Relaxed point defects in CdBe2Se3 (Fdd2)

Each is one defect in a periodic cell, named by the atoms that it adds and removes. Nearby atoms may have rearranged, and its site needn't be the most stable one. Unless it was free, the lattice is the bulk crystal's, which may come from another functional.

One interstitial H atom (Be24Cd12HSe36, charge +1), loosely relaxed in HSE06:
73
Lattice="0 0 -10.769 0 11.6902 -5.3845 11.7266 0 -5.3845" pbc="T T T"
Cd 9.645 9.807 -18.829
Se 9.996 7.597 -17.528
Se 5.907 11.38 -17.343
Cd 7.773 7.677 -16.148
Be 3.916 7.849 -16.147
Se 8.05 1.923 -14.959
Se 3.716 9.793 -14.955
Se 11.514 9.782 -14.98
Se 11.532 1.831 -14.832
Se 8.054 9.939 -14.846
Se 7.783 5.521 -14.666
Se 3.948 6.173 -14.655
Se 0.277 10.131 -14.744
Cd 5.913 1.838 -13.453
Be 9.786 1.997 -13.495
Be 9.734 5.83 -13.512
Be 2.005 5.86 -13.46
Be 9.788 9.735 -13.506
Be 5.869 5.852 -13.448
Be 2.067 9.736 -13.412
Cd 5.859 9.886 -13.448
Se 2.194 3.947 -12.27
Se 9.995 3.932 -12.269
Se 1.74 7.787 -12.28
Se 9.483 7.775 -12.316
Se 6.069 7.62 -12.15
Se 5.65 4.093 -12.146
Se 9.782 0.299 -12.001
Se 9.833 11.382 -11.951
Se 2.019 11.41 -11.943
Cd 11.615 7.088 -11.125
Be 3.944 0.025 -10.77
Be 7.841 0.005 -10.774
Be 0.027 0.148 -10.812
Be 3.932 3.867 -10.789
Cd 7.852 4.032 -10.769
Cd 0.048 4.067 -10.795
Cd 3.87 7.682 -10.758
Be 7.777 7.833 -10.781
Be 0.003 7.852 -10.794
Se 4.155 1.934 -9.577
Se 7.577 9.78 -9.602
Se 7.621 1.769 -9.474
Se 4.135 9.943 -9.454
Se 3.892 5.539 -9.261
Se 0.032 6.185 -9.267
Se 7.843 6.172 -9.266
Se 11.708 5.444 -9.2
Cd 9.814 1.83 -8.086
Cd 2.027 1.862 -8.075
Be 5.899 2.001 -8.109
Be 9.744 5.836 -8.057
Be 1.977 5.86 -8.078
Be 5.866 5.854 -8.075
Be 5.849 9.71 -8.091
Cd 1.917 9.923 -8.106
Se 6.096 3.935 -6.896
Se 5.632 7.776 -6.88
Se 9.552 4.076 -6.758
Se 2.18 7.662 -6.762
Se 1.74 4.108 -6.75
Se 5.867 0.339 -6.578
Be 0.017 -0.001 -5.403
Be 3.952 0.027 -5.363
Be 7.834 0.022 -5.395
Be 0.016 3.8 -5.398
Be 7.825 3.847 -5.411
Cd 3.967 4.036 -5.392
H 0.602 9.076 -4.971
Se 0.235 1.895 -4.194
Se 3.713 1.79 -4.073
Be 1.988 2.013 -2.728
Se 1.959 0.353 -1.197

One interstitial H atom (Be24Cd12HSe36, atomic moments summing to 0.6 μB), loosely relaxed in HSE06:
73
Lattice="0 0 -10.769 0 11.6902 -5.3845 11.7266 0 -5.3845" pbc="T T T"
Cd 9.746 9.899 -18.808
Se 9.996 7.606 -17.543
Se 5.91 11.374 -17.334
Be 11.725 7.78 -16.191
Be 3.934 11.688 -16.154
Cd 7.794 7.669 -16.148
Be 0.03 11.688 -16.129
Se 8.059 1.913 -14.962
Se 11.481 9.682 -14.956
Se 3.703 9.764 -14.969
Se 11.517 1.759 -14.829
Se 0.227 9.927 -14.823
Se 8.045 9.927 -14.835
Se 3.955 6.172 -14.655
Se 7.812 5.525 -14.644
Cd 5.918 1.819 -13.462
Be 9.79 1.97 -13.463
Be 1.984 5.849 -13.466
Be 9.787 5.833 -13.464
Be 1.968 9.69 -13.495
Be 9.753 9.678 -13.462
Cd 5.833 9.867 -13.46
Be 5.881 5.846 -13.447
Se 2.201 3.94 -12.253
Se 10.009 3.925 -12.267
Se 1.745 7.759 -12.273
Se 9.555 7.752 -12.263
Se 5.662 4.078 -12.148
Se 6.09 7.613 -12.145
Se 2.053 11.367 -11.981
Se 9.784 0.336 -11.925
Se 9.827 11.362 -11.95
Be 7.857 0.007 -10.767
Be 3.947 3.862 -10.781
Cd 0.045 4 -10.772
Cd 7.87 4.024 -10.769
Cd 3.88 7.669 -10.765
Cd 11.696 7.683 -10.765
Be 7.818 7.834 -10.785
Be 7.844 11.682 -10.766
Be 0.212 11.645 -10.648
Se 4.153 1.919 -9.574
Se 7.617 9.769 -9.566
Se 7.613 1.768 -9.459
Se 4.151 9.924 -9.451
H 1.312 11.683 -9.475
Se 3.908 5.53 -9.257
Se 11.724 5.538 -9.257
Se 0.041 6.138 -9.271
Se 7.856 6.165 -9.268
Cd 2.005 1.837 -8.083
Cd 9.807 1.81 -8.069
Be 5.896 1.993 -8.096
Be 1.972 5.847 -8.068
Be 5.885 5.842 -8.076
Be 9.78 5.843 -8.071
Be 5.874 9.703 -8.091
Cd 1.926 9.885 -8.084
Se 6.103 3.926 -6.878
Se 5.657 7.763 -6.886
Se 1.758 4.087 -6.761
Se 9.567 4.074 -6.766
Se 2.177 7.62 -6.77
Se 5.874 0.322 -6.571
Be 3.958 -0.001 -5.375
Be 0.025 3.906 -5.423
Be 7.848 3.853 -5.402
Cd 3.967 4.027 -5.379
Be 3.915 7.836 -5.418
Se 0.241 1.99 -4.163
Se 3.707 1.77 -4.071
Be 1.994 2.024 -2.694
Se 1.954 0.336 -1.175

One interstitial H atom (Be24Cd12HSe36, charge -1), relaxed in HSE06:
73
Lattice="0 0 -10.769 0 11.6902 -5.3845 11.7266 0 -5.3845" pbc="T T T"
Cd 9.717 9.946 -18.775
Se 10.007 7.63 -17.538
Se 5.823 11.375 -17.337
Cd 7.81 7.697 -16.148
Be 3.931 7.821 -16.144
Se 7.992 1.951 -15.01
Se 3.689 9.763 -14.958
Se 11.537 9.712 -14.92
Se 8.057 9.966 -14.871
Se 11.462 1.776 -14.835
Se 0.207 9.941 -14.791
Se 7.807 5.547 -14.659
Se 3.97 6.174 -14.618
Be 9.688 1.985 -13.502
Be 9.785 5.862 -13.473
Be 1.964 9.693 -13.474
Be 9.773 9.716 -13.493
Cd 5.855 9.841 -13.5
Cd 5.893 1.834 -13.436
Be 5.893 5.843 -13.44
Be 1.993 5.85 -13.374
Se 9.987 3.963 -12.293
Se 1.74 7.795 -12.254
Se 9.553 7.783 -12.271
Se 2.235 4 -12.225
Se 5.662 4.091 -12.131
Se 6.09 7.613 -12.141
Se 9.568 0.4 -12.007
Se 2.164 11.368 -11.993
Se 9.821 11.377 -11.956
Be 3.885 0.007 -10.77
Be 7.763 0.053 -10.825
Be 3.901 3.926 -10.787
Cd 0.099 4.015 -10.803
Cd 7.875 4.045 -10.763
Cd 3.877 7.677 -10.759
Be 0.002 7.828 -10.778
Be 7.816 7.856 -10.786
Be 4.067 11.677 -10.805
Be 0.005 0 -10.733
Cd 11.663 7.696 -10.722
Be 0.754 11.635 -10.265
Se 4.111 1.94 -9.573
Se 7.606 9.781 -9.578
Se 7.572 1.793 -9.462
Se 4.142 9.918 -9.436
Se 0.035 6.157 -9.262
Se 7.858 6.187 -9.258
H 1.805 11.651 -9.298
Se 11.721 5.543 -9.244
Se 3.919 5.559 -9.228
Cd 1.949 1.811 -8.095
Cd 9.776 1.823 -8.074
Be 5.86 2.011 -8.113
Be 1.965 5.829 -8.066
Be 5.879 5.864 -8.063
Be 9.791 5.857 -8.062
Be 5.858 9.702 -8.1
Cd 1.946 9.739 -7.963
Se 6.078 3.947 -6.882
Se 5.659 7.776 -6.865
Se 1.737 4.067 -6.778
Se 9.569 4.091 -6.759
Se 2.181 7.519 -6.676
Se 5.927 0.299 -6.628
Be 7.844 0.004 -5.402
Be 0 3.921 -5.441
Be 7.826 3.876 -5.427
Cd 3.928 4.059 -5.375
Se 0.102 1.995 -4.283
Se 3.756 1.756 -4.158
Be 1.869 1.221 -3.217
Se 1.915 0.278 -1.157
